Relaxed structures from a DFT study of the etch step (*Ge)2(*GeH)GeH + HF(g) → (*Ge)2GeHF + *GeH2 (HF breaking the Ge-Ge dimer bond) on Ge(100)-(2×1), with one H on each dimer atom

They can include metastable forms, forms that only their symmetry keeps from distorting, and reference structures, such as a clean host or a free molecule. Many lattices were held, and may come from another functional. Learned potentials proposed many of the starting structures, and made any amorphous part.

A slab (1 F, 56 Ge and 25 H atoms), relaxed in r2SCAN+rVV10 with the first 32 atoms held:
82
Lattice="11.3135 0 0 0 11.3135 0 0 0 25" pbc="T T F"
H 3.677 0.849 6.007
H 9.331 0.846 6
H 4.808 1.98 6.007
H 10.467 1.982 6
H 0.846 3.674 6
H 6.505 3.677 6.007
H 1.982 4.811 6
H 7.637 4.808 6.007
H 3.674 6.503 6
H 9.334 6.505 6.007
H 4.811 7.639 6
H 10.465 7.637 6.007
H 0.849 9.334 6.007
H 6.503 9.331 6
H 1.98 10.465 6.007
H 7.639 10.467 6
Ge 2.828 0 6.937
Ge 8.485 0 6.937
Ge 0 2.828 6.937
Ge 5.657 2.828 6.937
Ge 2.828 5.657 6.937
Ge 8.485 5.657 6.937
Ge 0 8.485 6.937
Ge 5.657 8.485 6.937
Ge 1.414 1.414 8.352
Ge 7.071 1.414 8.352
Ge 4.243 4.243 8.352
Ge 9.899 4.243 8.352
Ge 1.414 7.071 8.352
Ge 7.071 7.071 8.352
Ge 4.243 9.899 8.352
Ge 9.899 9.899 8.352
Ge 11.293 0.02 9.762
Ge 8.51 2.804 9.763
Ge 2.804 2.854 9.761
Ge 0.021 5.636 9.762
Ge 5.637 5.676 9.763
Ge 2.854 8.46 9.763
Ge 8.459 8.511 9.761
Ge 5.677 11.294 9.762
Ge 4.24 1.417 11.092
Ge 7.072 4.238 11.096
Ge 9.898 7.075 11.09
Ge 1.417 9.9 11.091
Ge 9.902 1.412 11.264
Ge 1.415 4.246 11.263
Ge 4.247 7.068 11.264
Ge 7.068 9.9 11.263
Ge 2.829 0.001 12.46
Ge 5.652 2.829 12.466
Ge 8.488 5.657 12.457
Ge 0.001 8.485 12.458
Ge 0.009 2.822 12.726
Ge 2.833 5.654 12.729
Ge 5.658 8.484 12.726
Ge 8.488 11.309 12.728
Ge 1.506 1.336 14.028
Ge 6.98 1.483 14.023
Ge 4.321 4.157 14.036
Ge 9.837 4.331 14.014
Ge 7.159 6.991 14.019
Ge 1.339 7.156 14.018
Ge 9.985 9.816 14.023
Ge 4.165 9.984 14.018
Ge 7.953 3.37 15.242
Ge 5.124 0.523 15.301
Ge 3.362 2.296 15.312
Ge 6.185 5.138 15.284
Ge 10.794 6.19 15.287
Ge 9.021 7.953 15.285
Ge 2.302 9.02 15.28
Ge 0.532 10.787 15.285
H 5.514 0.11 16.735
H 8.331 2.993 16.707
H 5.841 5.511 16.735
H 11.171 5.801 16.736
H 8.638 8.33 16.736
H 2.683 8.635 16.729
H 0.148 11.164 16.735
H 2.967 2.674 16.754
H 6.766 2.831 17.617
F 5.878 2.731 17.878

A slab (1 F, 56 Ge and 25 H atoms), relaxed in r2SCAN+rVV10 with the first 32 atoms held:
82
Lattice="11.3135 0 0 0 11.3135 0 0 0 25" pbc="T T F"
H 3.677 0.849 6.007
H 9.331 0.846 6
H 4.808 1.98 6.007
H 10.467 1.982 6
H 0.846 3.674 6
H 6.505 3.677 6.007
H 1.982 4.811 6
H 7.637 4.808 6.007
H 3.674 6.503 6
H 9.334 6.505 6.007
H 4.811 7.639 6
H 10.465 7.637 6.007
H 0.849 9.334 6.007
H 6.503 9.331 6
H 1.98 10.465 6.007
H 7.639 10.467 6
Ge 2.828 0 6.937
Ge 8.485 0 6.937
Ge 0 2.828 6.937
Ge 5.657 2.828 6.937
Ge 2.828 5.657 6.937
Ge 8.485 5.657 6.937
Ge 0 8.485 6.937
Ge 5.657 8.485 6.937
Ge 1.414 1.414 8.352
Ge 7.071 1.414 8.352
Ge 4.243 4.243 8.352
Ge 9.899 4.243 8.352
Ge 1.414 7.071 8.352
Ge 7.071 7.071 8.352
Ge 4.243 9.899 8.352
Ge 9.899 9.899 8.352
Ge 5.669 -0.001 9.761
Ge 11.293 0.02 9.76
Ge 2.824 2.847 9.765
Ge 8.516 2.797 9.763
Ge 0.001 5.645 9.761
Ge 5.632 5.682 9.763
Ge 2.854 8.459 9.762
Ge 8.467 8.489 9.765
Ge 4.27 1.443 11.139
Ge 7.074 4.241 11.083
Ge 9.87 7.044 11.14
Ge 1.417 9.898 11.089
Ge 1.409 4.245 11.213
Ge 7.071 9.906 11.214
Ge 9.906 1.408 11.269
Ge 4.243 7.071 11.266
Ge 2.832 0.005 12.458
Ge 5.711 2.866 12.524
Ge 8.45 5.601 12.526
Ge 11.308 8.484 12.459
Ge 0.033 2.843 12.694
Ge 2.792 5.646 12.691
Ge 5.669 8.522 12.689
Ge 8.472 11.283 12.696
Ge 1.502 1.344 14.012
Ge 7.031 1.459 14.033
Ge 4.268 4.166 14.015
Ge 9.857 4.282 14.035
Ge 7.15 7.047 14.013
Ge 1.327 7.153 14.014
Ge 9.973 9.815 14.015
Ge 4.163 9.987 14.014
Ge 5.137 0.527 15.286
Ge 3.36 2.289 15.301
Ge 5.475 5.841 15.311
Ge 10.788 6.178 15.287
Ge 9.026 7.955 15.3
Ge 2.293 9.024 15.271
Ge 0.525 10.795 15.267
Ge 8.542 2.772 15.423
H 4.457 6.859 15.875
H 9.527 1.784 16.074
H 7.805 3.51 16.538
H 5.503 0.143 16.738
H 2.974 2.674 16.746
H 11.172 5.813 16.739
H 8.638 8.338 16.745
H 2.667 8.649 16.724
H 0.145 11.176 16.717
F 6.167 5.153 16.782

A slab (1 F, 56 Ge and 25 H atoms), relaxed in r2SCAN+rVV10 with the first 32 atoms held:
82
Lattice="11.3135 0 0 0 11.3135 0 0 0 25" pbc="T T F"
H 3.677 0.849 6.007
H 9.331 0.846 6
H 4.808 1.98 6.007
H 10.467 1.982 6
H 0.846 3.674 6
H 6.505 3.677 6.007
H 1.982 4.811 6
H 7.637 4.808 6.007
H 3.674 6.503 6
H 9.334 6.505 6.007
H 4.811 7.639 6
H 10.465 7.637 6.007
H 0.849 9.334 6.007
H 6.503 9.331 6
H 1.98 10.465 6.007
H 7.639 10.467 6
Ge 2.828 0 6.937
Ge 8.485 0 6.937
Ge 0 2.828 6.937
Ge 5.657 2.828 6.937
Ge 2.828 5.657 6.937
Ge 8.485 5.657 6.937
Ge 0 8.485 6.937
Ge 5.657 8.485 6.937
Ge 1.414 1.414 8.352
Ge 7.071 1.414 8.352
Ge 4.243 4.243 8.352
Ge 9.899 4.243 8.352
Ge 1.414 7.071 8.352
Ge 7.071 7.071 8.352
Ge 4.243 9.899 8.352
Ge 9.899 9.899 8.352
Ge 11.295 0.018 9.761
Ge 8.511 2.802 9.762
Ge 2.805 2.851 9.764
Ge 0.021 5.636 9.763
Ge 5.638 5.675 9.762
Ge 2.857 8.457 9.761
Ge 8.459 8.51 9.763
Ge 5.677 11.293 9.763
Ge 4.242 1.414 11.096
Ge 7.073 4.238 11.093
Ge 9.895 7.071 11.092
Ge 1.418 9.892 11.089
Ge 9.9 1.407 11.26
Ge 1.412 4.241 11.264
Ge 4.246 7.063 11.264
Ge 7.065 9.898 11.265
Ge 5.656 2.829 12.465
Ge 8.484 5.654 12.46
Ge 0 8.482 12.458
Ge 2.827 11.307 12.458
Ge 11.308 2.824 12.721
Ge 2.833 5.649 12.73
Ge 5.662 8.473 12.73
Ge 8.484 11.308 12.725
Ge 1.488 1.326 14.012
Ge 6.998 1.499 14.022
Ge 4.328 4.159 14.034
Ge 9.81 4.313 14.017
Ge 7.151 6.974 14.03
Ge 1.33 7.143 14.017
Ge 9.975 9.809 14.021
Ge 4.146 9.954 14.019
Ge 5.111 0.525 15.246
Ge 3.341 2.297 15.278
Ge 7.958 3.355 15.298
Ge 6.191 5.115 15.306
Ge 10.783 6.174 15.279
Ge 9.015 7.945 15.286
Ge 2.281 9.006 15.29
Ge 0.519 10.781 15.281
H 5.488 0.16 16.722
H 2.963 2.649 16.733
H 8.376 2.972 16.725
H 5.815 5.51 16.743
H 11.169 5.796 16.728
H 8.64 8.331 16.736
H 2.671 8.628 16.738
H 0.142 11.168 16.731
H 5.65 1.744 17.566
F 5.76 2.647 17.768

A slab (1 F, 56 Ge and 25 H atoms), relaxed in r2SCAN+rVV10 with the first 32 atoms held:
82
Lattice="11.3135 0 0 0 11.3135 0 0 0 25" pbc="T T F"
H 3.677 0.849 6.007
H 9.331 0.846 6
H 4.808 1.98 6.007
H 10.467 1.982 6
H 0.846 3.674 6
H 6.505 3.677 6.007
H 1.982 4.811 6
H 7.637 4.808 6.007
H 3.674 6.503 6
H 9.334 6.505 6.007
H 4.811 7.639 6
H 10.465 7.637 6.007
H 0.849 9.334 6.007
H 6.503 9.331 6
H 1.98 10.465 6.007
H 7.639 10.467 6
Ge 2.828 0 6.937
Ge 8.485 0 6.937
Ge 0 2.828 6.937
Ge 5.657 2.828 6.937
Ge 2.828 5.657 6.937
Ge 8.485 5.657 6.937
Ge 0 8.485 6.937
Ge 5.657 8.485 6.937
Ge 1.414 1.414 8.352
Ge 7.071 1.414 8.352
Ge 4.243 4.243 8.352
Ge 9.899 4.243 8.352
Ge 1.414 7.071 8.352
Ge 7.071 7.071 8.352
Ge 4.243 9.899 8.352
Ge 9.899 9.899 8.352
Ge 11.294 0.02 9.761
Ge 8.51 2.804 9.763
Ge 2.801 2.856 9.76
Ge 0.018 5.638 9.761
Ge 5.638 5.677 9.764
Ge 2.854 8.46 9.764
Ge 8.457 8.512 9.762
Ge 5.675 11.294 9.763
Ge 4.234 1.416 11.089
Ge 7.075 4.242 11.096
Ge 9.896 7.076 11.091
Ge 1.415 9.897 11.092
Ge 9.901 1.411 11.263
Ge 1.41 4.247 11.261
Ge 4.247 7.069 11.265
Ge 7.065 9.9 11.264
Ge 2.825 0.001 12.46
Ge 5.649 2.83 12.455
Ge 8.486 5.662 12.465
Ge 11.31 8.487 12.459
Ge 0.003 2.827 12.725
Ge 2.825 5.659 12.723
Ge 5.659 8.483 12.733
Ge 8.489 11.305 12.723
Ge 1.495 1.333 14.025
Ge 6.977 1.477 14.006
Ge 4.32 4.162 14.019
Ge 9.831 4.334 14.022
Ge 7.159 6.993 14.034
Ge 1.326 7.152 14.017
Ge 9.974 9.809 14.028
Ge 4.154 9.976 14.02
Ge 7.941 3.357 15.234
Ge 5.121 0.523 15.286
Ge 3.359 2.298 15.287
Ge 6.177 5.13 15.281
Ge 10.79 6.19 15.302
Ge 9.019 7.952 15.312
Ge 2.29 9.013 15.282
Ge 0.524 10.785 15.283
H 5.514 0.147 16.733
H 2.981 2.678 16.738
H 8.315 2.977 16.7
H 5.805 5.474 16.733
H 11.213 5.801 16.733
H 2.674 8.632 16.731
H 0.146 11.168 16.734
H 8.638 8.348 16.754
H 8.486 4.557 17.564
F 8.6 5.455 17.781

A slab (1 F, 56 Ge and 25 H atoms), relaxed in r2SCAN+rVV10 with the first 32 atoms held:
82
Lattice="11.3135 0 0 0 11.3135 0 0 0 25" pbc="T T F"
H 3.677 0.849 6.007
H 9.331 0.846 6
H 4.808 1.98 6.007
H 10.467 1.982 6
H 0.846 3.674 6
H 6.505 3.677 6.007
H 1.982 4.811 6
H 7.637 4.808 6.007
H 3.674 6.503 6
H 9.334 6.505 6.007
H 4.811 7.639 6
H 10.465 7.637 6.007
H 0.849 9.334 6.007
H 6.503 9.331 6
H 1.98 10.465 6.007
H 7.639 10.467 6
Ge 2.828 0 6.937
Ge 8.485 0 6.937
Ge 0 2.828 6.937
Ge 5.657 2.828 6.937
Ge 2.828 5.657 6.937
Ge 8.485 5.657 6.937
Ge 0 8.485 6.937
Ge 5.657 8.485 6.937
Ge 1.414 1.414 8.352
Ge 7.071 1.414 8.352
Ge 4.243 4.243 8.352
Ge 9.899 4.243 8.352
Ge 1.414 7.071 8.352
Ge 7.071 7.071 8.352
Ge 4.243 9.899 8.352
Ge 9.899 9.899 8.352
Ge 11.293 0.021 9.762
Ge 8.509 2.804 9.764
Ge 2.802 2.855 9.762
Ge 0.019 5.636 9.762
Ge 5.637 5.678 9.764
Ge 2.853 8.46 9.764
Ge 8.459 8.511 9.761
Ge 5.677 11.292 9.762
Ge 4.24 1.416 11.088
Ge 7.076 4.245 11.095
Ge 9.897 7.076 11.091
Ge 1.414 9.897 11.092
Ge 9.903 1.413 11.263
Ge 1.411 4.246 11.262
Ge 4.246 7.069 11.266
Ge 7.069 9.901 11.264
Ge 2.828 0.001 12.457
Ge 5.654 2.831 12.455
Ge 8.486 5.664 12.466
Ge 11.311 8.487 12.46
Ge 0.001 2.828 12.73
Ge 2.825 5.659 12.724
Ge 5.661 8.484 12.734
Ge 8.491 11.308 12.726
Ge 1.497 1.332 14.022
Ge 6.982 1.483 14.013
Ge 4.321 4.162 14.015
Ge 9.829 4.337 14.026
Ge 7.159 6.995 14.036
Ge 1.327 7.15 14.019
Ge 9.977 9.811 14.028
Ge 4.158 9.979 14.019
Ge 7.94 3.367 15.244
Ge 5.123 0.526 15.286
Ge 3.361 2.3 15.281
Ge 6.173 5.134 15.282
Ge 10.789 6.193 15.305
Ge 9.019 7.955 15.312
Ge 2.297 9.011 15.28
Ge 0.531 10.782 15.282
H 5.511 0.149 16.735
H 2.982 2.683 16.731
H 8.312 2.995 16.713
H 5.794 5.479 16.731
H 11.206 5.804 16.738
H 2.679 8.631 16.729
H 0.155 11.161 16.734
H 8.64 8.352 16.754
H 8.451 4.585 17.608
F 8.554 5.486 17.82
